Relaxed structures from a DFT study of CH3CH2CH3 adsorbed on Ir(211)

They can include metastable forms and reference structures, such as a clean host or a free molecule. Learned potentials proposed many of the starting structures, and made any amorphous part.

A slab (C3H8Ir72), relaxed in rev-vdW-DF2 with the first 36 atoms held:
83
Lattice="10.5678 0 0 -2.1136 10.3543 0 0 0 25" pbc="T T F"
Ir 9.511 0.863 6
Ir 7.397 2.589 6
Ir 5.284 4.314 6
Ir 3.17 6.04 6
Ir 1.057 7.766 6
Ir -1.057 9.492 6
Ir 3.523 0 6.788
Ir 1.409 1.726 6.788
Ir -0.705 3.451 6.788
Ir 7.75 5.177 6.788
Ir 5.636 6.903 6.788
Ir 3.523 8.629 6.788
Ir 5.988 0.863 7.575
Ir 3.875 2.589 7.575
Ir 1.761 4.314 7.575
Ir -0.352 6.04 7.575
Ir 8.102 7.766 7.575
Ir 5.988 9.492 7.575
Ir 0 0 8.363
Ir 8.454 1.726 8.363
Ir 6.341 3.451 8.363
Ir 4.227 5.177 8.363
Ir 2.114 6.903 8.363
Ir 0 8.629 8.363
Ir 2.466 0.863 9.151
Ir 0.352 2.589 9.151
Ir 8.806 4.314 9.151
Ir 6.693 6.04 9.151
Ir 4.579 7.766 9.151
Ir 2.466 9.492 9.151
Ir 7.045 0 9.938
Ir 4.932 1.726 9.938
Ir 2.818 3.451 9.938
Ir 0.705 5.177 9.938
Ir -1.409 6.903 9.938
Ir 7.045 8.629 9.938
Ir 9.495 0.845 10.718
Ir 7.383 2.57 10.718
Ir 5.269 4.296 10.719
Ir 3.155 6.022 10.719
Ir 1.042 7.747 10.718
Ir -1.072 9.473 10.72
Ir 1.388 1.7 11.453
Ir 9.842 3.425 11.452
Ir 7.727 5.151 11.455
Ir 5.614 6.876 11.455
Ir 3.501 8.603 11.452
Ir 1.388 10.329 11.453
Ir 5.996 0.868 12.253
Ir 3.88 2.595 12.252
Ir 1.765 4.322 12.252
Ir -0.356 6.051 12.262
Ir 8.104 7.77 12.268
Ir 6.002 9.488 12.266
Ir 0.005 0.004 13.142
Ir 0.002 8.634 13.145
Ir 8.454 1.723 13.152
Ir 6.339 3.45 13.151
Ir 4.225 5.175 13.151
Ir 2.112 6.902 13.151
Ir 2.457 0.852 13.775
Ir 0.342 2.573 13.775
Ir 8.796 4.29 13.773
Ir 6.678 6.021 13.775
Ir 4.558 7.75 13.773
Ir 2.451 9.478 13.774
Ir 4.872 1.651 14.498
Ir 2.757 3.378 14.499
Ir 0.652 5.093 14.497
Ir 9.124 6.821 14.502
Ir 6.976 8.58 14.509
Ir 4.857 10.287 14.497
H 9.045 6.928 16.534
H 6.9 8.366 16.562
H 6.777 5.835 16.982
H 8.375 9.288 17.11
C 7.713 8.446 17.353
C 8.447 7.127 17.488
H 8.114 4.997 17.801
C 7.545 5.936 17.766
H -1.322 7.214 18.244
H 7.14 8.693 18.262
H 7.03 6.064 18.732

A slab (C3H8Ir72), relaxed in rev-vdW-DF2 with the first 36 atoms held:
83
Lattice="10.5678 0 0 -2.1136 10.3543 0 0 0 25" pbc="T T F"
Ir 9.511 0.863 6
Ir 7.397 2.589 6
Ir 5.284 4.314 6
Ir 3.17 6.04 6
Ir 1.057 7.766 6
Ir -1.057 9.492 6
Ir 3.523 0 6.788
Ir 1.409 1.726 6.788
Ir -0.705 3.451 6.788
Ir 7.75 5.177 6.788
Ir 5.636 6.903 6.788
Ir 3.523 8.629 6.788
Ir 5.988 0.863 7.575
Ir 3.875 2.589 7.575
Ir 1.761 4.314 7.575
Ir -0.352 6.04 7.575
Ir 8.102 7.766 7.575
Ir 5.988 9.492 7.575
Ir 0 0 8.363
Ir 8.454 1.726 8.363
Ir 6.341 3.451 8.363
Ir 4.227 5.177 8.363
Ir 2.114 6.903 8.363
Ir 0 8.629 8.363
Ir 2.466 0.863 9.151
Ir 0.352 2.589 9.151
Ir 8.806 4.314 9.151
Ir 6.693 6.04 9.151
Ir 4.579 7.766 9.151
Ir 2.466 9.492 9.151
Ir 7.045 0 9.938
Ir 4.932 1.726 9.938
Ir 2.818 3.451 9.938
Ir 0.705 5.177 9.938
Ir -1.409 6.903 9.938
Ir 7.045 8.629 9.938
Ir 9.494 0.844 10.718
Ir 7.383 2.57 10.718
Ir 5.27 4.297 10.719
Ir 3.155 6.022 10.718
Ir 1.042 7.745 10.718
Ir -1.073 9.471 10.719
Ir 1.388 1.7 11.452
Ir 9.842 3.427 11.453
Ir 7.728 5.152 11.456
Ir 5.615 6.876 11.456
Ir 3.503 8.603 11.453
Ir 1.388 10.329 11.452
Ir 5.997 0.869 12.252
Ir 3.881 2.596 12.251
Ir 1.766 4.324 12.252
Ir -0.362 6.056 12.271
Ir 8.103 7.767 12.279
Ir 6.007 9.485 12.271
Ir 0.009 0.007 13.137
Ir 0.005 8.639 13.137
Ir 8.455 1.725 13.153
Ir 6.339 3.451 13.152
Ir 4.227 5.176 13.152
Ir 2.113 6.904 13.153
Ir 2.46 0.855 13.775
Ir 0.344 2.571 13.774
Ir 8.797 4.288 13.772
Ir 6.677 6.02 13.776
Ir 4.555 7.751 13.772
Ir 2.45 9.48 13.774
Ir 4.873 1.652 14.498
Ir 2.758 3.38 14.498
Ir 0.657 5.086 14.493
Ir 9.133 6.828 14.52
Ir 6.977 8.588 14.52
Ir 4.852 10.29 14.493
H 8.958 6.692 16.509
H 6.883 8.396 16.509
H -0.46 8.151 16.611
H 8.097 9.803 16.604
C -1.079 7.446 17.187
C 7.522 9.063 17.183
H -0.41 6.814 17.787
H 6.774 9.602 17.78
C 8.428 8.162 18.014
H 7.821 7.426 18.565
H -1.631 8.783 18.771

A slab (C3H8Ir72), relaxed in rev-vdW-DF2 with the first 36 atoms held:
83
Lattice="10.5678 0 0 -2.1136 10.3543 0 0 0 25" pbc="T T F"
Ir 9.511 0.863 6
Ir 7.397 2.589 6
Ir 5.284 4.314 6
Ir 3.17 6.04 6
Ir 1.057 7.766 6
Ir -1.057 9.492 6
Ir 3.523 0 6.788
Ir 1.409 1.726 6.788
Ir -0.705 3.451 6.788
Ir 7.75 5.177 6.788
Ir 5.636 6.903 6.788
Ir 3.523 8.629 6.788
Ir 5.988 0.863 7.575
Ir 3.875 2.589 7.575
Ir 1.761 4.314 7.575
Ir -0.352 6.04 7.575
Ir 8.102 7.766 7.575
Ir 5.988 9.492 7.575
Ir 0 0 8.363
Ir 8.454 1.726 8.363
Ir 6.341 3.451 8.363
Ir 4.227 5.177 8.363
Ir 2.114 6.903 8.363
Ir 0 8.629 8.363
Ir 2.466 0.863 9.151
Ir 0.352 2.589 9.151
Ir 8.806 4.314 9.151
Ir 6.693 6.04 9.151
Ir 4.579 7.766 9.151
Ir 2.466 9.492 9.151
Ir 7.045 0 9.938
Ir 4.932 1.726 9.938
Ir 2.818 3.451 9.938
Ir 0.705 5.177 9.938
Ir -1.409 6.903 9.938
Ir 7.045 8.629 9.938
Ir 9.494 0.846 10.717
Ir 7.383 2.57 10.719
Ir 5.269 4.296 10.719
Ir 3.155 6.022 10.719
Ir 1.043 7.746 10.718
Ir -1.072 9.473 10.719
Ir 1.388 1.7 11.453
Ir 9.842 3.426 11.453
Ir 7.727 5.151 11.456
Ir 5.615 6.876 11.455
Ir 3.501 8.602 11.453
Ir 1.388 10.328 11.453
Ir 5.995 0.869 12.253
Ir 3.88 2.595 12.252
Ir 1.766 4.322 12.253
Ir -0.356 6.051 12.264
Ir 8.106 7.768 12.267
Ir 5.999 9.491 12.261
Ir 0.002 0.003 13.138
Ir 0.002 8.633 13.144
Ir 8.454 1.725 13.153
Ir 6.339 3.451 13.151
Ir 4.226 5.176 13.151
Ir 2.113 6.903 13.152
Ir 2.456 0.852 13.776
Ir 0.342 2.572 13.775
Ir 8.796 4.292 13.774
Ir 6.678 6.024 13.777
Ir 4.561 7.75 13.773
Ir 2.452 9.479 13.775
Ir 4.872 1.651 14.499
Ir 2.756 3.377 14.498
Ir 0.652 5.092 14.497
Ir 9.126 6.828 14.507
Ir 6.977 8.582 14.505
Ir 4.861 10.285 14.497
H -1.137 7.3 16.516
H 7.388 8.85 16.496
H -0.834 9.857 16.468
H 0.091 0.558 17.261
C -1.502 9.948 17.34
H 8.032 6.591 17.43
C 8.75 7.42 17.418
C 8.089 8.785 17.398
H 7.393 8.884 18.248
H -0.876 9.968 18.246
H -1.129 7.312 18.271

A slab (C3H8Ir72), relaxed in rev-vdW-DF2 with the first 36 atoms held:
83
Lattice="10.5678 0 0 -2.1136 10.3543 0 0 0 25" pbc="T T F"
Ir 9.511 0.863 6
Ir 7.397 2.589 6
Ir 5.284 4.314 6
Ir 3.17 6.04 6
Ir 1.057 7.766 6
Ir -1.057 9.492 6
Ir 3.523 0 6.788
Ir 1.409 1.726 6.788
Ir -0.705 3.451 6.788
Ir 7.75 5.177 6.788
Ir 5.636 6.903 6.788
Ir 3.523 8.629 6.788
Ir 5.988 0.863 7.575
Ir 3.875 2.589 7.575
Ir 1.761 4.314 7.575
Ir -0.352 6.04 7.575
Ir 8.102 7.766 7.575
Ir 5.988 9.492 7.575
Ir 0 0 8.363
Ir 8.454 1.726 8.363
Ir 6.341 3.451 8.363
Ir 4.227 5.177 8.363
Ir 2.114 6.903 8.363
Ir 0 8.629 8.363
Ir 2.466 0.863 9.151
Ir 0.352 2.589 9.151
Ir 8.806 4.314 9.151
Ir 6.693 6.04 9.151
Ir 4.579 7.766 9.151
Ir 2.466 9.492 9.151
Ir 7.045 0 9.938
Ir 4.932 1.726 9.938
Ir 2.818 3.451 9.938
Ir 0.705 5.177 9.938
Ir -1.409 6.903 9.938
Ir 7.045 8.629 9.938
Ir 9.493 0.845 10.719
Ir 7.382 2.571 10.717
Ir 5.27 4.296 10.719
Ir 3.155 6.022 10.719
Ir 1.042 7.747 10.717
Ir -1.071 9.47 10.719
Ir 1.387 1.699 11.454
Ir 9.842 3.426 11.454
Ir 7.729 5.152 11.455
Ir 5.614 6.875 11.456
Ir 3.502 8.603 11.455
Ir 1.388 10.328 11.454
Ir 5.998 0.867 12.255
Ir 3.879 2.596 12.252
Ir 1.768 4.32 12.252
Ir -0.35 6.051 12.254
Ir 8.095 7.778 12.271
Ir 6.002 9.487 12.271
Ir 0.007 0.008 13.127
Ir 6.34 3.452 13.15
Ir 8.456 1.724 13.152
Ir 4.225 5.175 13.152
Ir 2.115 6.902 13.15
Ir -0.002 8.63 13.152
Ir 2.457 0.853 13.777
Ir 0.344 2.578 13.777
Ir 8.795 4.292 13.774
Ir 6.682 6.02 13.775
Ir 4.562 7.751 13.775
Ir 2.446 9.476 13.774
Ir 4.871 1.651 14.497
Ir 2.758 3.378 14.501
Ir 0.644 5.103 14.497
Ir 9.115 6.81 14.495
Ir 7.003 8.576 14.53
Ir 4.849 10.293 14.495
H 8.113 9.945 16.325
H 6.929 8.488 16.43
C 7.565 9.274 17.01
H 7.98 0.276 17.155
H -1.329 7.89 17.17
C 8.55 8.448 17.826
C 6.55 10.073 17.817
H 9.185 0.452 18.453
H 8.03 7.727 18.474
H -1.411 9.111 18.463
H 5.947 9.42 18.465

A slab (C3H8Ir72), relaxed in rev-vdW-DF2 with the first 36 atoms held:
83
Lattice="10.5678 0 0 -2.1136 10.3543 0 0 0 25" pbc="T T F"
Ir 9.511 0.863 6
Ir 7.397 2.589 6
Ir 5.284 4.314 6
Ir 3.17 6.04 6
Ir 1.057 7.766 6
Ir -1.057 9.492 6
Ir 3.523 0 6.788
Ir 1.409 1.726 6.788
Ir -0.705 3.451 6.788
Ir 7.75 5.177 6.788
Ir 5.636 6.903 6.788
Ir 3.523 8.629 6.788
Ir 5.988 0.863 7.575
Ir 3.875 2.589 7.575
Ir 1.761 4.314 7.575
Ir -0.352 6.04 7.575
Ir 8.102 7.766 7.575
Ir 5.988 9.492 7.575
Ir 0 0 8.363
Ir 8.454 1.726 8.363
Ir 6.341 3.451 8.363
Ir 4.227 5.177 8.363
Ir 2.114 6.903 8.363
Ir 0 8.629 8.363
Ir 2.466 0.863 9.151
Ir 0.352 2.589 9.151
Ir 8.806 4.314 9.151
Ir 6.693 6.04 9.151
Ir 4.579 7.766 9.151
Ir 2.466 9.492 9.151
Ir 7.045 0 9.938
Ir 4.932 1.726 9.938
Ir 2.818 3.451 9.938
Ir 0.705 5.177 9.938
Ir -1.409 6.903 9.938
Ir 7.045 8.629 9.938
Ir 9.497 0.845 10.719
Ir 7.383 2.571 10.718
Ir 5.269 4.295 10.719
Ir 3.155 6.021 10.72
Ir 1.041 7.747 10.719
Ir -1.071 9.473 10.718
Ir 1.387 1.699 11.455
Ir 9.842 3.425 11.455
Ir 7.729 5.151 11.452
Ir 5.615 6.877 11.452
Ir 3.502 8.602 11.452
Ir 1.388 10.329 11.452
Ir 5.994 0.87 12.252
Ir 3.871 2.6 12.262
Ir 1.764 4.317 12.272
Ir -0.34 6.039 12.262
Ir 8.108 7.772 12.252
Ir 5.993 9.498 12.252
Ir 4.229 5.182 13.145
Ir 2.118 6.906 13.145
Ir 8.453 1.724 13.151
Ir 6.339 3.451 13.152
Ir 0 8.626 13.152
Ir 8.453 10.353 13.151
Ir 2.455 0.839 13.773
Ir 0.338 2.571 13.777
Ir 8.786 4.299 13.773
Ir 6.678 6.026 13.774
Ir 4.57 7.754 13.775
Ir 2.455 9.474 13.774
Ir 4.881 1.639 14.494
Ir 2.781 3.375 14.508
Ir 0.636 5.126 14.508
Ir 9.084 6.836 14.494
Ir 6.985 8.554 14.498
Ir 4.87 10.28 14.498
H 2.874 3.688 16.534
H 0.923 5.282 16.535
H 0.533 2.814 17.129
C 2.583 3.321 17.571
C 0.623 4.924 17.572
H 2.914 2.279 17.652
H -0.464 5.041 17.655
C 1.09 3.494 17.794
H 3.189 3.951 18.241
H 1.121 5.643 18.242
H 0.845 3.193 18.828
